Cubic Sr6Si2N from first principles

Sr6Si2N was derived from Mg6Si2N (Fm-3m; itself a constructed crystal) by replacing Mg by Sr.

Method
VASP relaxed the cell in r2SCAN, with PBE PAW potentials (N, Si, Sr_sv), a 520 eV cutoff, Gaussian smearing of 0.1 eV. A copy was also relaxed with PBEsol (VASP), the machine-learned potential PET-OMAD-S and r2SCAN-L (VASP).

Computing times, on virtual CPUs of a shared AMD EPYC server
Method | k-points | One run
r2SCAN (VASP) | 7×7×7 | not given
r2SCAN (GPAW) | 7×7×7 | 22 min on 8 CPUs
PBEsol (VASP) | 7×7×7 | not given
LAK (VASP) | 7×7×7 | not given
r2SCAN-L (VASP) | 7×7×7 | not given
PET-OMAD-S | n/a | under 1 s on 1 CPU
One run is the wall time to compute the 9-atom cell from scratch, at fixed geometry with those k-points, plus any analysis of its bands, orbitals and charges, which differs between methods.

A machine-learned potential finds that this structure, once disturbed, distorts and gains at least 66 meV per atom. r2SCAN-L is an orbital-free form of r2SCAN, which takes the density's Laplacian in place of the kinetic energy density. The density of states is a broadened average over interpolated bands, and can be 20% or more from the value at the Fermi level itself.

Structure
The crystal is cubic, Fm-3m (No. 225), with a = 10.315 Å. Its sites are N 4a (0, 0, 0); Sr 24e (0, 0, 0.2420); Si 8c (1/4, 1/4, 1/4).

Properties
Property | r2SCAN | PBEsol | PET-OMAD-S | r2SCAN-L
Formation energy (eV/atom) | −0.447 | −0.394 | −0.412 | −0.396
Volume per atom (Å³) | 30.49 | 29.41 | 29.37 | 30.20
Bulk modulus (GPa) | n/a | 32 | 31 | n/a
Density of states at E_F (states/eV per atom) | 0.55 | 0.53 | n/a | 0.59
Shear modulus (GPa) | n/a | 26 | 27 | n/a
Debye temperature from elasticity (K) | n/a | 282 | 286 | n/a
Highest phonon at Γ (cm⁻¹) | n/a | 391 | 389 | n/a

It has no band gap in r2SCAN, and the states at the Fermi level are mainly Sr d, Sr p and Si p. The hybrid HSE06 in the program VASP has no result, as it failed a test of convergence.

Stability
At 0 K, PBEsol finds it unstable, with imaginary vibration at the zone centre (down to 51i cm⁻¹).